Relaxed structures from a DFT study of the aqueous equilibrium [WCl5(H2O)] + Cl⁻ ⇌ [WCl6]⁻ + H2O

They can include metastable forms and fragments. Learned potentials proposed many of the starting structures.

A dissolved species (5 Cl, 2 H, 1 O and 1 W atoms, doublet), relaxed in B3LYP-D4 in a continuum of water:
9
pbc="F F F"
W -0.282 -0.455 0.362
Cl 0.764 0.541 2.173
Cl -1.169 -1.202 -1.642
Cl -1.312 -2.083 1.622
Cl 1.633 -1.785 0.007
Cl -2.098 1.029 0.6
O 0.668 1.058 -0.814
H 0.299 1.941 -0.996
H 1.498 0.956 -1.314

A dissolved species (5 Cl, 2 H, 1 O and 1 W atoms, doublet), relaxed in B3LYP-D4 in a continuum of water:
9
pbc="F F F"
W -0.047 0.089 -0.638
Cl 1.835 1.497 -0.454
Cl -1.431 1.875 -0.128
Cl -1.911 -1.353 -0.593
Cl 1.359 -1.743 -0.81
Cl -0.198 0.401 -2.914
O 0.097 -0.197 1.475
H -0.424 -0.833 1.998
H 0.72 0.264 2.065

A dissolved species (6 Cl and 1 W atoms, charge -1, doublet), relaxed in B3LYP-D4 in a continuum of water:
7
pbc="F F F"
W 0 0 0
Cl -0.374 2.209 0.723
Cl 0.374 -2.209 -0.722
Cl 2.28 0.175 0.643
Cl -0.548 -0.768 2.157
Cl -2.28 -0.175 -0.643
Cl 0.548 0.768 -2.157

A dissolved species (6 Cl and 1 W atoms, charge -1, doublet), relaxed in B3LYP-D4 in a continuum of water:
7
pbc="F F F"
W 0 0 0
Cl 0.422 -2.335 -0.104
Cl 1.068 0.283 -2.057
Cl -0.422 2.335 0.104
Cl -2.069 -0.325 -1.119
Cl 2.069 0.325 1.119
Cl -1.067 -0.283 2.057

A dissolved species with 12 outer waters (6 Cl, 24 H, 12 O and 1 W atoms, charge -1, doublet), relaxed in B3LYP-D4 in a continuum of water:
43
pbc="F F F"
W 0.095 4.413 1.895
Cl 1.542 2.48 1.828
Cl -0.123 4.285 -0.431
Cl -1.31 6.302 1.971
Cl -1.775 2.991 2.158
Cl 1.978 5.796 1.628
Cl 0.338 4.449 4.222
O -1.273 1.531 -2.654
H -0.982 2.271 -3.207
H -0.532 1.341 -2.026
O -3.26 1.603 -0.728
H -3.126 2.378 -0.162
H -2.609 1.71 -1.46
O -1.908 -2.49 -1.389
H -1.946 -1.972 -2.227
H -1.002 -2.876 -1.367
O -2.052 -0.908 -3.67
H -1.424 -1.184 -4.354
H -1.742 -0.015 -3.384
O 2.265 -1.268 -1.155
H 2.759 -1.076 -1.966
H 1.613 -0.524 -1.05
O 0.673 -3.488 -1.172
H 1.296 -2.72 -1.23
H 0.987 -4.131 -1.825
O -0.39 -0.238 2.78
H -0.91 -0.345 1.949
H 0.053 0.62 2.676
O 3.648 -1.143 1.223
H 3.824 -0.206 1.4
H 3.211 -1.157 0.337
O -1.747 -0.453 0.399
H -1.854 -1.232 -0.21
H -2.379 0.233 0.079
O 0.447 0.671 -0.725
H -0.317 0.239 -0.254
H 0.799 1.314 -0.085
O 1.64 -2.116 2.889
H 2.361 -1.752 2.325
H 0.922 -1.441 2.847
O 0.599 -4.307 1.531
H 0.636 -4.052 0.584
H 0.976 -3.532 2.01

A dissolved species with 12 outer waters (6 Cl, 24 H, 12 O and 1 W atoms, charge -1, doublet), relaxed in B3LYP-D4 in a continuum of water:
43
pbc="F F F"
W -0.141 -2.624 -1.973
Cl -2.327 -3.263 -1.502
Cl -0.679 -2.148 -4.21
Cl 2.062 -1.937 -2.282
Cl -0.728 -0.397 -1.358
Cl 0.432 -4.83 -2.567
Cl 0.434 -3.117 0.325
O 1.983 1.786 -0.229
H 2.048 0.93 0.25
H 1.859 1.593 -1.19
O 1.963 4.502 -2.543
H 2.668 4.375 -1.868
H 1.185 4.798 -2.014
O -2.003 -4.967 1.758
H -2.456 -4.164 2.122
H -1.246 -4.61 1.266
O -0.12 0.954 2.726
H -0.195 1.739 2.144
H 0.65 0.465 2.361
O -0.29 2.955 0.647
H 0.526 2.515 0.282
H -1.032 2.501 0.217
O -3.252 -2.746 2.75
H -2.843 -1.919 2.385
H -3.136 -2.682 3.71
O -2.216 -0.473 1.659
H -1.888 -0.613 0.755
H -1.477 0.01 2.108
O 1.962 -0.429 1.425
H 2.783 -0.693 1.87
H 1.578 -1.257 1.082
O 1.659 1.799 -2.953
H 1.689 2.789 -2.908
H 0.751 1.578 -3.209
O -0.202 5.231 -0.946
H 0.009 6.004 -0.401
H -0.251 4.476 -0.312
O 3.79 3.825 -0.515
H 3.21 3.062 -0.276
H 3.748 4.423 0.247
O -3.602 -6.388 0.014
H -3.865 -7.179 0.506
H -3.039 -5.878 0.646
